Relaxed point defects in Zn3InAlO6 (R3m)

Each is one defect in a periodic cell, named by the atoms that it adds and removes. Nearby atoms may have rearranged, and its site needn't be the most stable one. Unless it was free, the lattice is the bulk crystal's, which may come from another functional.

One interstitial Zn atom (Al9In9O54Zn28, charge +2), relaxed in r2SCAN:
100
Lattice="-4.8729 -8.4402 0 4.8729 -8.4402 0 1.6243 -4.689 13.7613" pbc="T T T"
Zn -1.63 -14.048 0.012
Zn -0.014 -11.269 0.02
Zn -1.622 -8.422 0.015
Zn -3.232 -5.643 0.013
Zn -0.009 -5.641 0.018
Zn 1.635 -2.833 0.012
Zn -4.728 -8.36 0.133
Zn 1.478 -8.352 0.121
Zn -1.616 -2.992 0.121
O 3.24 -9.388 0.528
O -0.004 -14.951 0.674
O -1.631 -12.196 0.666
O 1.59 -12.224 0.672
O -3.2 -9.412 0.673
O -0.04 -9.4 0.672
O -1.621 -6.565 0.689
O 1.624 -6.517 0.687
O 0.043 -3.786 0.687
O -0.012 -16.89 2.453
Al -0.006 -15 2.543
Al -1.623 -12.192 2.533
Al 1.604 -12.199 2.541
O -0.006 -11.261 2.524
O 3.253 -11.25 2.493
Al -3.245 -9.388 2.542
Al -0.014 -9.397 2.541
Al 3.252 -9.379 2.494
O 1.631 -8.442 2.493
O -1.634 -14.07 2.566
O 1.629 -14.077 2.57
O -3.256 -11.263 2.566
O -1.627 -8.435 2.569
Al -1.622 -6.566 2.57
Al 1.621 -6.551 2.567
O -0.005 -5.634 2.582
Al 0.012 -3.768 2.567
O -0.002 -15.041 4.399
O -1.607 -12.182 4.406
O 1.618 -12.174 4.398
O -3.28 -9.362 4.398
O 0.013 -9.396 4.398
O 3.266 -9.368 4.362
O -1.617 -6.562 4.474
O 1.613 -6.574 4.46
O -0.013 -3.76 4.46
Zn -1.595 -14.054 5.005
Zn 1.595 -14.051 5.004
Zn -3.222 -11.238 5.004
Zn 3.22 -11.225 5.013
Zn -1.623 -8.478 5.005
Zn 1.636 -8.482 5.013
Zn -0.01 -16.888 5.08
Zn 0.002 -11.258 5.076
Zn -0.002 -5.632 5.084
O -0.004 -16.88 7.044
O -1.578 -14.033 6.977
O 1.567 -14.028 6.977
O -3.199 -11.227 6.977
O -0.002 -11.249 7.043
O 3.189 -11.221 6.981
O -1.622 -8.502 6.977
O 1.621 -8.5 6.981
O -0.005 -5.625 7.222
Zn 3.073 -15.101 7.452
Zn 4.867 -11.997 7.455
Zn 1.785 -6.658 7.457
Zn 1.622 -17.818 7.673
Zn -0.004 -15.003 7.673
Zn -1.615 -12.184 7.661
Zn 1.607 -12.183 7.666
Zn -0.003 -9.388 7.666
Zn 3.246 -9.375 7.679
O 3.112 -15.075 9.492
O 4.866 -12.034 9.494
O 1.755 -6.638 9.495
In -0.003 -5.624 9.483
O 1.626 -17.818 9.627
O -0.004 -14.994 9.627
O -1.658 -12.203 9.627
O 1.646 -12.203 9.629
O 3.239 -9.377 9.629
O -0.006 -9.341 9.63
In 1.627 -19.684 10.739
In 0 -16.875 10.708
In 3.241 -16.882 10.74
In -1.618 -14.059 10.741
In 1.613 -14.061 10.741
In -0.004 -11.25 10.705
In 3.241 -11.244 10.739
In 1.625 -8.443 10.739
O 1.637 -15.93 11.823
O 0 -13.111 11.829
O -1.613 -10.319 11.827
O 1.613 -10.317 11.83
O 4.872 -10.327 11.818
O 3.236 -7.49 11.819
O 3.24 -13.119 11.853
O 0 -7.511 11.854
O 1.636 -4.677 11.86
Zn 4.874 -14.063 12.215

One interstitial Zn atom (Al9In9O54Zn28, charge +1, atomic moments summing to 0.7 μB), loosely relaxed in r2SCAN:
100
Lattice="-4.8729 -8.4402 0 4.8729 -8.4402 0 1.6243 -4.689 13.7613" pbc="T T T"
Zn -1.631 -14.049 0.009
Zn -0.016 -11.271 0.016
Zn -1.624 -8.424 0.004
Zn -3.234 -5.644 0.002
Zn -0.009 -5.64 0.008
Zn 1.635 -2.834 0.01
Zn -4.728 -8.36 0.13
Zn 1.478 -8.353 0.123
Zn -1.618 -2.99 0.123
O 3.239 -9.387 0.529
O -0.004 -14.947 0.684
O -1.632 -12.197 0.678
O 1.586 -12.229 0.682
O -3.196 -9.413 0.683
O -0.046 -9.401 0.682
O -1.622 -6.566 0.69
O 1.622 -6.513 0.697
O 0.045 -3.789 0.697
O -0.01 -16.889 2.454
Al -0.004 -15.001 2.544
Al -1.622 -12.193 2.536
Al 1.604 -12.202 2.541
O -0.005 -11.261 2.529
O 3.252 -11.253 2.494
Al -3.245 -9.388 2.543
Al -0.014 -9.398 2.541
Al 3.254 -9.38 2.482
O 1.631 -8.444 2.493
O -1.633 -14.071 2.572
O 1.631 -14.079 2.575
O -3.254 -11.264 2.572
O -1.627 -8.436 2.574
Al -1.62 -6.568 2.568
Al 1.619 -6.551 2.567
O -0.007 -5.635 2.584
Al 0.013 -3.77 2.567
O -0.002 -15.043 4.396
O -1.608 -12.181 4.404
O 1.619 -12.175 4.394
O -3.283 -9.361 4.395
O 0.013 -9.397 4.395
O 3.268 -9.368 4.351
O -1.615 -6.563 4.465
O 1.612 -6.576 4.45
O -0.015 -3.76 4.451
Zn -1.598 -14.056 5.008
Zn 1.599 -14.055 5.006
Zn -3.225 -11.238 5.008
Zn 3.222 -11.224 5.014
Zn -1.623 -8.477 5.008
Zn 1.638 -8.484 5.013
Zn -0.012 -16.889 5.085
Zn 0.003 -11.259 5.08
Zn -0.002 -5.633 5.1
O -0.005 -16.88 7.041
O -1.574 -14.032 6.968
O 1.566 -14.028 6.966
O -3.196 -11.222 6.968
O 0.001 -11.25 7.038
O 3.189 -11.216 6.969
O -1.622 -8.504 6.968
O 1.625 -8.503 6.969
O -0.003 -5.624 7.187
Zn 3.08 -15.098 7.468
Zn 4.868 -12.002 7.469
Zn 1.781 -6.655 7.47
Zn 1.624 -17.817 7.684
Zn -0.002 -15 7.683
Zn -1.617 -12.184 7.665
Zn 1.614 -12.185 7.67
Zn -0.001 -9.383 7.669
Zn 3.246 -9.376 7.691
O 3.084 -15.089 9.476
O 4.865 -11.996 9.474
O 1.786 -6.656 9.474
In 0.003 -5.62 9.499
O 1.624 -17.816 9.631
O -0.004 -14.992 9.629
O -1.65 -12.197 9.625
O 1.64 -12.197 9.627
O 3.238 -9.377 9.633
O -0.004 -9.347 9.626
In 1.616 -19.687 10.728
In -0.004 -16.872 10.707
In 3.241 -16.873 10.728
In -1.625 -14.066 10.729
In 1.62 -14.064 10.73
In -0.002 -11.245 10.7
In 3.246 -11.248 10.73
In 1.624 -8.434 10.729
O 1.631 -15.932 11.832
O -0.002 -13.111 11.825
O -1.619 -10.317 11.824
O 1.617 -10.314 11.829
O 4.868 -10.321 11.829
O 3.235 -7.493 11.831
O 3.208 -13.101 11.89
O -0.001 -7.547 11.89
O 1.663 -4.661 11.892
Zn 4.872 -14.065 12.168

One interstitial Al atom (Al10In9O54Zn27, charge +3), loosely relaxed in r2SCAN:
100
Lattice="-4.8729 -8.4402 0 4.8729 -8.4402 0 1.6243 -4.689 13.7613" pbc="T T T"
Zn -1.628 -14.039 0.008
Zn -3.225 -11.278 0.009
Zn -0.024 -11.274 0.015
Zn -1.62 -8.419 0.016
Zn -3.227 -5.641 0.015
Zn -0.011 -5.641 0.02
Zn -4.664 -8.325 0.16
Zn 1.433 -8.321 0.159
Zn -1.612 -3.042 0.156
O 3.246 -9.38 0.36
O -0.004 -14.941 0.669
O -1.629 -12.197 0.664
O 1.585 -12.222 0.664
O -3.19 -9.419 0.669
O -0.044 -9.406 0.664
O -1.62 -6.565 0.688
O 1.627 -6.505 0.683
O 0.055 -3.787 0.683
O -0.034 -16.903 2.419
Al -0.009 -14.994 2.545
Al -1.62 -12.192 2.536
Al 1.597 -12.195 2.543
O -0.007 -11.261 2.515
O 3.254 -11.22 2.456
Al -3.241 -9.395 2.546
Al -0.015 -9.406 2.544
O 1.656 -8.456 2.456
O -1.632 -14.068 2.562
O 1.628 -14.072 2.565
O -3.252 -11.264 2.562
Al 3.254 -9.376 2.56
O -1.625 -8.438 2.564
Al -1.623 -6.567 2.575
Al 1.627 -6.545 2.571
O -0.003 -5.632 2.58
Al 0.02 -3.764 2.571
O -0.002 -15.05 4.392
O -1.602 -12.179 4.406
O 1.623 -12.164 4.392
O -3.29 -9.357 4.392
O 0.022 -9.395 4.393
O 3.263 -9.367 4.395
O -1.621 -6.563 4.472
O 1.617 -6.585 4.452
O -0.022 -3.751 4.452
Zn -1.592 -14.052 5.005
Zn 1.59 -14.046 5
Zn -3.22 -11.235 5.004
Zn 3.217 -11.229 5.04
Zn -1.623 -8.483 5.001
Zn 1.626 -8.48 5.043
Zn -0.006 -16.883 5.106
Zn 0.003 -11.255 5.092
Zn 0 -5.632 5.066
O -1.575 -14.03 6.977
O 1.563 -14.024 6.972
O -3.193 -11.225 6.976
O 3.184 -11.223 6.999
O -1.62 -8.51 6.974
O 1.615 -8.505 7.002
O -0.005 -16.88 7.06
O -0.002 -11.252 7.066
O -0.003 -5.625 7.201
Zn 3.069 -15.105 7.414
Zn 4.872 -11.991 7.437
Zn 1.793 -6.659 7.443
Zn 1.623 -17.818 7.673
Zn -0.003 -15.001 7.673
Zn -1.621 -12.187 7.666
Zn 1.608 -12.19 7.675
Zn -0.01 -9.389 7.677
Zn 3.246 -9.375 7.684
In -0.014 -5.629 9.432
O 3.102 -15.082 9.474
O 4.865 -12.037 9.485
O 1.749 -6.637 9.489
O 1.623 -17.821 9.629
O -0.008 -14.994 9.629
O 3.236 -9.379 9.634
O -1.675 -12.215 9.654
O 1.661 -12.215 9.659
O -0.007 -9.324 9.661
In 1.614 -19.687 10.732
In -0.004 -16.876 10.701
In 3.234 -16.875 10.732
In -1.627 -14.072 10.734
In 1.617 -14.073 10.733
In -0.005 -11.252 10.719
In 3.25 -11.246 10.734
In 1.628 -8.434 10.735
O 1.643 -15.927 11.818
O 3.403 -13.216 11.849
O -0.003 -13.121 11.829
O -1.622 -10.316 11.827
O 1.619 -10.315 11.831
O 4.87 -10.339 11.816
O 3.224 -7.487 11.817
O -0.002 -7.323 11.851
O 1.475 -4.771 11.861
Al 4.874 -14.064 12.335

One interstitial Al atom (Al10In9O54Zn27, charge +2, atomic moments summing to 0.7 μB), loosely relaxed in r2SCAN:
100
Lattice="-4.8729 -8.4402 0 4.8729 -8.4402 0 1.6243 -4.689 13.7613" pbc="T T T"
Zn -1.628 -14.04 0.007
Zn -3.226 -11.277 0.006
Zn -0.023 -11.275 0.012
Zn -1.621 -8.421 0.01
Zn -3.23 -5.643 0.009
Zn -0.011 -5.641 0.016
Zn 1.429 -8.321 0.149
Zn -1.613 -3.046 0.145
Zn -4.668 -8.327 0.15
O 3.245 -9.382 0.361
O -0.003 -14.939 0.679
O -1.63 -12.197 0.674
O 1.582 -12.228 0.675
O -3.188 -9.418 0.679
O -0.05 -9.407 0.675
O -1.621 -6.566 0.692
O 1.625 -6.503 0.693
O 0.056 -3.79 0.692
O -0.034 -16.903 2.419
Al -0.008 -14.994 2.545
Al -1.62 -12.191 2.537
Al 1.597 -12.196 2.542
O -0.006 -11.261 2.52
O 3.253 -11.22 2.454
Al -3.241 -9.394 2.545
Al -0.016 -9.405 2.543
Al 3.253 -9.377 2.546
O 1.655 -8.457 2.455
O -1.632 -14.067 2.566
O 1.628 -14.074 2.57
O -3.251 -11.263 2.565
O -1.625 -8.437 2.569
Al -1.622 -6.566 2.575
Al 1.625 -6.545 2.57
O -0.005 -5.633 2.581
Al 0.019 -3.765 2.568
O -0.002 -15.052 4.388
O -1.602 -12.178 4.403
O 1.625 -12.164 4.388
O -3.292 -9.356 4.388
O 0.022 -9.394 4.388
O 3.264 -9.366 4.383
O 1.615 -6.584 4.442
O -0.023 -3.751 4.442
O -1.619 -6.563 4.464
Zn -1.595 -14.054 5.006
Zn 1.594 -14.048 5.002
Zn -3.223 -11.236 5.004
Zn 3.22 -11.227 5.035
Zn -1.623 -8.479 5.002
Zn 1.628 -8.477 5.038
Zn -0.009 -16.884 5.107
Zn 0.004 -11.255 5.092
Zn -0.002 -5.63 5.086
O -1.572 -14.03 6.967
O 1.563 -14.025 6.964
O -3.193 -11.223 6.966
O 3.186 -11.219 6.985
O -1.621 -8.514 6.964
O 1.62 -8.508 6.988
O -0.005 -16.879 7.055
O 0.001 -11.252 7.056
O -0.001 -5.625 7.173
Zn 3.07 -15.107 7.437
Zn 4.871 -11.994 7.457
Zn 1.792 -6.66 7.46
Zn 1.624 -17.819 7.677
Zn -0.003 -14.999 7.679
Zn -1.622 -12.187 7.667
Zn 1.614 -12.19 7.676
Zn -0.007 -9.386 7.677
Zn 3.247 -9.377 7.691
In -0.007 -5.626 9.431
O 3.079 -15.095 9.468
O 4.865 -12.004 9.48
O 1.78 -6.655 9.481
O 1.624 -17.819 9.628
O -0.007 -14.995 9.63
O -1.668 -12.209 9.648
O 3.236 -9.378 9.635
O 1.658 -12.209 9.654
O -0.005 -9.331 9.654
In 1.613 -19.687 10.728
In -0.004 -16.879 10.704
In 3.235 -16.872 10.727
In -1.629 -14.069 10.73
In 1.621 -14.072 10.729
In -0.004 -11.251 10.716
In 3.252 -11.247 10.733
In 1.627 -8.433 10.732
O 1.638 -15.929 11.827
O -0.002 -13.121 11.831
O -1.622 -10.316 11.829
O 1.619 -10.315 11.834
O 4.869 -10.335 11.827
O 3.227 -7.488 11.825
O 3.382 -13.205 11.886
O -0.004 -7.345 11.884
O 1.488 -4.762 11.889
Al 4.871 -14.065 12.315

One interstitial In atom (Al9In10O54Zn27, charge +3), loosely relaxed in r2SCAN:
100
Lattice="-4.8729 -8.4402 0 4.8729 -8.4402 0 1.6243 -4.689 13.7613" pbc="T T T"
Zn -1.614 -14.084 0.004
Zn -3.25 -11.235 0.005
Zn -1.646 -8.419 0.023
Zn -3.246 -5.655 0.022
Zn -0.003 -11.254 0.074
Zn 1.652 -8.432 0.052
Zn -1.601 -2.8 0.05
O -1.639 -12.204 0.618
O 1.638 -12.219 0.626
O -0.017 -9.353 0.627
O 3.274 -9.367 0.649
O 1.616 -6.545 0.636
O 0.018 -3.77 0.633
O 0.009 -15.009 0.652
O -3.245 -9.367 0.652
O -1.614 -6.556 0.661
O -0.004 -16.884 2.539
Al -0.012 -15.024 2.506
O -1.62 -14.068 2.516
Al -1.618 -12.191 2.478
Al 1.63 -12.181 2.497
O -3.243 -11.251 2.512
O 0.008 -11.251 2.481
O 3.235 -11.246 2.494
Al -3.268 -9.381 2.505
Al 0.013 -9.382 2.499
Al 3.25 -9.379 2.519
O 1.625 -8.458 2.496
Al -1.619 -6.562 2.513
Al 1.636 -6.586 2.479
Al -0.009 -3.731 2.476
O 1.633 -14.081 2.582
O -1.629 -8.426 2.58
O -0.01 -5.632 2.571
O 1.662 -6.626 4.348
O -0.032 -3.681 4.346
O -0.04 -15.032 4.411
O -1.591 -12.175 4.359
O 1.622 -12.163 4.394
O -3.29 -9.4 4.409
O 0.024 -9.4 4.397
O 3.245 -9.381 4.414
O -1.618 -6.562 4.517
Zn 0.181 -5.517 4.835
Zn -1.654 -14.042 4.937
Zn 1.514 -14.016 4.897
Zn -3.235 -11.293 4.938
Zn -1.633 -8.565 4.898
Zn -0.018 -16.894 5.022
Zn 3.236 -11.241 5.049
Zn 1.63 -8.46 5.047
Zn 0.007 -11.258 5.05
Zn -1.473 -6.48 6.545
O -1.813 -13.999 6.911
O -3.283 -11.441 6.91
O 0.096 -5.569 6.862
O 1.572 -14.168 7.015
O -0.002 -11.255 7.031
O 3.216 -11.27 7.027
O 1.59 -8.456 7.027
O -1.74 -8.428 7.018
O 0.045 -16.85 7.072
Zn 1.465 -18.162 7.527
Zn -0.382 -14.965 7.516
Zn -1.619 -12.187 7.633
Zn 1.604 -12.211 7.686
Zn 4.799 -12.246 7.658
Zn -0.031 -9.384 7.682
Zn 3.192 -9.406 7.672
Zn 1.535 -6.598 7.661
In 1.877 -15.79 8.457
O 1.658 -17.683 9.505
O 0.129 -15.036 9.508
O -1.615 -12.18 9.579
O 1.644 -12.24 9.633
O 4.9 -12.172 9.591
O 3.282 -9.353 9.613
O -0.035 -9.329 9.629
O 1.649 -6.544 9.594
O 3.234 -15.01 9.758
In 1.645 -19.693 10.699
In -1.615 -14.042 10.696
In 4.923 -14.031 10.733
In 0.021 -11.236 10.662
In 3.271 -11.239 10.691
In 1.644 -8.425 10.692
In -0.018 -16.89 10.807
In 3.326 -16.886 10.948
In 1.66 -13.992 10.952
O -0.033 -13.103 11.815
O -1.622 -10.354 11.814
O 1.637 -10.307 11.776
O 4.925 -10.322 11.793
O 0.082 -7.455 11.849
O 3.267 -7.449 11.793
O 1.663 -4.665 11.802
O 1.612 -15.947 11.855
O 3.33 -13.078 11.852
Zn 1.623 -10.318 13.729
Zn -3.242 -13.126 13.756

One interstitial In atom (Al9In10O54Zn27, charge +1), loosely relaxed in r2SCAN:
100
Lattice="-4.8729 -8.4402 0 4.8729 -8.4402 0 1.6243 -4.689 13.7613" pbc="T T T"
Zn -4.676 -8.329 0.162
Zn 1.436 -8.319 0.177
Zn -1.612 -3.038 0.169
O 3.242 -9.383 0.466
O -1.631 -12.196 0.647
O 0.001 -14.911 0.675
O 1.561 -12.24 0.674
O -3.166 -9.429 0.676
O -0.072 -9.416 0.676
O -1.621 -6.566 0.658
O 1.623 -6.472 0.695
O 0.077 -3.803 0.695
O -0.008 -16.887 2.406
Al 0 -14.987 2.52
Al -1.62 -12.191 2.504
Al 1.593 -12.205 2.519
O -0.01 -11.264 2.519
O 3.255 -11.247 2.452
Al -3.232 -9.392 2.522
Al -0.026 -9.404 2.521
Al 3.259 -9.376 2.453
O 1.635 -8.442 2.451
Al -1.618 -6.566 2.54
Al 1.621 -6.534 2.549
O -1.629 -14.063 2.565
O 1.64 -14.08 2.566
O -3.247 -11.265 2.566
O -1.625 -8.426 2.567
O -0.012 -5.637 2.579
Al 0.025 -3.774 2.55
O 3.277 -9.366 4.312
O 0.003 -15.055 4.366
O -1.604 -12.176 4.378
O 1.624 -12.168 4.364
O -3.29 -9.354 4.367
O 0.023 -9.394 4.366
O -1.611 -6.562 4.447
O 1.618 -6.58 4.428
O -0.018 -3.757 4.429
Zn 1.602 -14.052 4.961
Zn -1.585 -14.05 4.961
Zn 0.006 -11.257 5.045
Zn -3.219 -11.233 4.966
Zn 3.22 -11.218 4.978
Zn -1.621 -8.477 4.964
Zn 1.648 -8.489 4.976
Zn -0.011 -16.891 5.069
Zn 0.001 -5.634 5.066
O -1.56 -14.027 6.916
O 1.554 -14.021 6.916
O -3.189 -11.218 6.921
O 3.179 -11.21 6.925
O -1.622 -8.519 6.918
O 1.63 -8.522 6.924
O -0.005 -16.883 7.018
O 0.002 -11.25 6.995
O 0.001 -5.629 7.148
Zn 3.04 -15.121 7.409
Zn 4.866 -11.969 7.413
Zn 1.822 -6.68 7.401
Zn -1.613 -12.182 7.616
Zn 1.609 -12.184 7.625
Zn -0.001 -9.39 7.623
Zn 1.627 -17.82 7.654
Zn -0.001 -15 7.651
Zn 3.248 -9.38 7.673
O 3.026 -15.132 9.391
O 4.869 -11.941 9.392
O 1.848 -6.697 9.383
In 0 -5.63 9.363
O 1.621 -17.822 9.593
O -0.005 -15.005 9.588
O -1.647 -12.202 9.565
O 1.641 -12.202 9.573
O -0.001 -9.36 9.57
O 3.241 -9.382 9.605
In 1.622 -19.695 10.676
In -0.002 -16.876 10.675
In 3.246 -16.886 10.679
In -1.618 -14.066 10.678
In 1.611 -14.071 10.68
In -0.005 -11.256 10.675
In 3.248 -11.252 10.682
In 1.622 -8.446 10.683
O 1.641 -15.938 11.795
O -0.002 -13.123 11.775
O -1.624 -10.322 11.771
O 1.622 -10.321 11.776
O 4.873 -10.333 11.791
O 3.23 -7.494 11.792
In 4.861 -14.07 11.994
O -3.038 -13.009 11.963
O 3.02 -12.999 11.976
O 0 -7.758 11.97
Zn -0.004 -18.735 13.73
Zn 1.607 -15.958 13.738
Zn 0.002 -13.116 13.706
Zn -1.607 -10.325 13.703
Zn 1.616 -10.323 13.711
Zn 3.263 -7.521 13.731

One interstitial In atom (Al9In10O54Zn27, charge +2, atomic moments summing to 0.8 μB), relaxed in r2SCAN:
100
Lattice="-4.8729 -8.4402 0 4.8729 -8.4402 0 1.6243 -4.689 13.7613" pbc="T T T"
Zn -4.668 -8.325 0.172
Zn 1.43 -8.315 0.183
Zn -1.609 -3.044 0.178
O 3.244 -9.382 0.465
O -1.628 -12.196 0.639
O 0.001 -14.916 0.665
O 1.565 -12.235 0.663
O -3.171 -9.428 0.666
O -0.066 -9.416 0.664
O -1.618 -6.566 0.656
O 1.626 -6.477 0.685
O 0.076 -3.801 0.685
O -0.01 -16.889 2.409
O 3.255 -11.245 2.448
O 1.637 -8.443 2.448
Al -0.001 -14.988 2.523
Al -1.62 -12.191 2.505
Al 1.594 -12.204 2.52
O -0.01 -11.264 2.51
Al -3.233 -9.393 2.524
Al -0.024 -9.405 2.522
Al 3.258 -9.376 2.472
Al -1.619 -6.567 2.542
O -1.628 -14.062 2.555
O 1.638 -14.078 2.556
O -3.247 -11.264 2.556
O -1.625 -8.429 2.556
Al 1.625 -6.536 2.551
O -0.008 -5.636 2.575
Al 0.026 -3.772 2.552
O 3.274 -9.369 4.327
O 0.004 -15.052 4.37
O -1.603 -12.179 4.38
O 1.625 -12.171 4.367
O -3.285 -9.359 4.371
O 0.022 -9.395 4.369
O -1.613 -6.565 4.449
O 1.624 -6.584 4.432
O -0.017 -3.754 4.433
Zn 1.602 -14.052 4.961
Zn -1.584 -14.05 4.964
Zn 0.006 -11.259 5.044
Zn -3.217 -11.236 4.968
Zn 3.218 -11.223 4.985
Zn -1.619 -8.479 4.965
Zn 1.644 -8.49 4.983
Zn 0.005 -5.635 5.04
Zn -0.007 -16.892 5.062
O -1.568 -14.028 6.93
O 1.556 -14.023 6.928
O -3.192 -11.224 6.934
O 3.178 -11.216 6.942
O -1.622 -8.516 6.931
O 1.623 -8.517 6.941
O -0.006 -16.883 7.016
O -0.002 -11.25 7.002
O -0.003 -5.629 7.137
Zn 3.037 -15.122 7.395
Zn 4.865 -11.965 7.401
Zn 1.821 -6.68 7.394
Zn 1.622 -17.82 7.636
Zn -0.005 -15.003 7.635
Zn -1.613 -12.182 7.617
Zn 1.601 -12.184 7.624
Zn -0.005 -9.393 7.624
Zn 3.248 -9.377 7.652
In 0.003 -5.631 9.306
O 3.073 -15.102 9.427
O 4.865 -11.996 9.429
O 1.797 -6.67 9.424
O 1.615 -17.816 9.583
O -0.003 -15.009 9.581
O -1.653 -12.206 9.577
O 1.643 -12.206 9.58
O 3.248 -9.378 9.591
O -0.004 -9.35 9.582
In 1.63 -19.679 10.676
In -0.002 -16.878 10.679
In 3.234 -16.897 10.679
In -1.608 -14.069 10.677
In 1.601 -14.067 10.679
In -0.003 -11.255 10.673
In 3.235 -11.238 10.681
In 1.634 -8.456 10.681
O 1.645 -15.93 11.785
O -0.004 -13.121 11.781
O -1.618 -10.322 11.779
O 1.615 -10.319 11.785
O 4.872 -10.341 11.783
O 3.227 -7.489 11.785
O -3.085 -13.035 11.928
O 3.07 -13.024 11.937
O 0.002 -7.702 11.933
In 4.862 -14.068 12.047
Zn -0.002 -18.733 13.733
Zn -1.605 -15.963 13.735
Zn 1.607 -15.959 13.738
Zn 0.003 -13.115 13.722
Zn -1.603 -10.326 13.719
Zn 1.616 -10.324 13.725

O in place of one Zn atom (Al9In9O55Zn26, charge +2), loosely relaxed in r2SCAN:
99
Lattice="-4.8729 -8.4402 0 4.8729 -8.4402 0 1.6243 -4.689 13.7613" pbc="T T T"
Zn -1.609 -14.077 0.009
Zn 1.636 -14.043 0.011
Zn -3.234 -11.244 0.01
Zn -1.599 -8.451 0.013
Zn 0.019 -5.618 0.008
O 3.27 -9.374 0.458
O -1.594 -12.185 0.633
O -1.614 -6.565 0.647
O 0.026 -15.019 0.656
O 1.675 -12.157 0.676
O -3.244 -9.36 0.656
O 0.057 -9.358 0.676
O 1.626 -6.605 0.657
O -0.023 -3.735 0.658
Al 3.302 -9.352 2.218
Al 0.001 -15.022 2.519
O -1.625 -14.065 2.491
O 1.647 -14.049 2.519
Al -1.61 -12.19 2.502
Al 1.645 -12.155 2.532
O -3.24 -11.265 2.494
O 0.017 -11.248 2.544
Al -3.255 -9.381 2.52
Al 0.041 -9.386 2.532
O -1.595 -8.433 2.52
Al -1.601 -6.553 2.511
Al 1.659 -6.565 2.512
O 0.026 -5.616 2.524
Al 0.024 -3.728 2.513
O -0.049 -16.917 2.559
O 3.279 -11.113 2.618
O 1.762 -8.495 2.619
O 0.015 -14.868 4.347
O -3.112 -9.429 4.35
O -1.621 -12.194 4.382
O 1.666 -12.162 4.405
O 0.039 -9.354 4.408
O -1.605 -6.549 4.39
O 1.634 -6.541 4.389
O 0.026 -3.749 4.392
Zn -1.599 -14.063 5.014
Zn 1.629 -14.084 5.014
Zn -0.001 -11.257 5.017
Zn -3.224 -11.235 5.005
Zn -1.637 -8.421 5.012
Zn 0.007 -5.624 5.025
Zn 3.299 -11.36 5.088
O 3.446 -9.257 5.072
Zn 1.546 -8.336 5.089
O -0.29 -17.049 5.431
O -0.182 -16.986 6.918
O -1.681 -14.084 6.984
O 1.578 -14.115 6.983
O -3.302 -11.271 6.977
O -0.045 -11.281 6.981
O 3.188 -11.336 7.033
O -1.683 -8.448 6.981
O 1.522 -8.445 7.034
O -0.035 -5.64 6.982
Zn 1.65 -17.886 7.629
Zn 3.217 -15.014 7.628
Zn -0.063 -14.933 7.634
Zn 1.539 -12.252 7.648
Zn -1.672 -12.202 7.629
Zn 4.847 -12.222 7.649
Zn -0.092 -9.423 7.649
Zn 3.013 -9.51 7.697
Zn 1.574 -6.565 7.655
O 1.578 -17.807 9.556
O -0.02 -15.048 9.557
O 3.228 -15.011 9.568
O -1.633 -12.194 9.581
O 1.591 -12.198 9.588
O 4.863 -12.178 9.583
O -0.021 -9.403 9.589
O 3.234 -9.387 9.596
O 1.618 -6.579 9.589
In 1.62 -19.688 10.683
In -0.022 -16.887 10.735
In 3.231 -16.886 10.665
In -1.626 -14.076 10.682
In 1.603 -14.078 10.668
In 4.862 -14.063 10.657
In -0.015 -11.263 10.719
In 3.231 -11.262 10.692
In 1.611 -8.456 10.694
O 3.233 -13.14 11.746
O -0.015 -7.503 11.743
O 1.624 -15.944 11.799
O -0.005 -13.152 11.812
O -1.641 -10.303 11.811
O 1.622 -10.321 11.814
O 4.866 -10.329 11.81
O 3.231 -7.504 11.812
O 1.623 -4.687 11.751
Zn -3.177 -13.095 13.671
Zn 3.233 -13.112 13.659
Zn 0.019 -7.539 13.657
Zn 1.655 -15.926 13.756
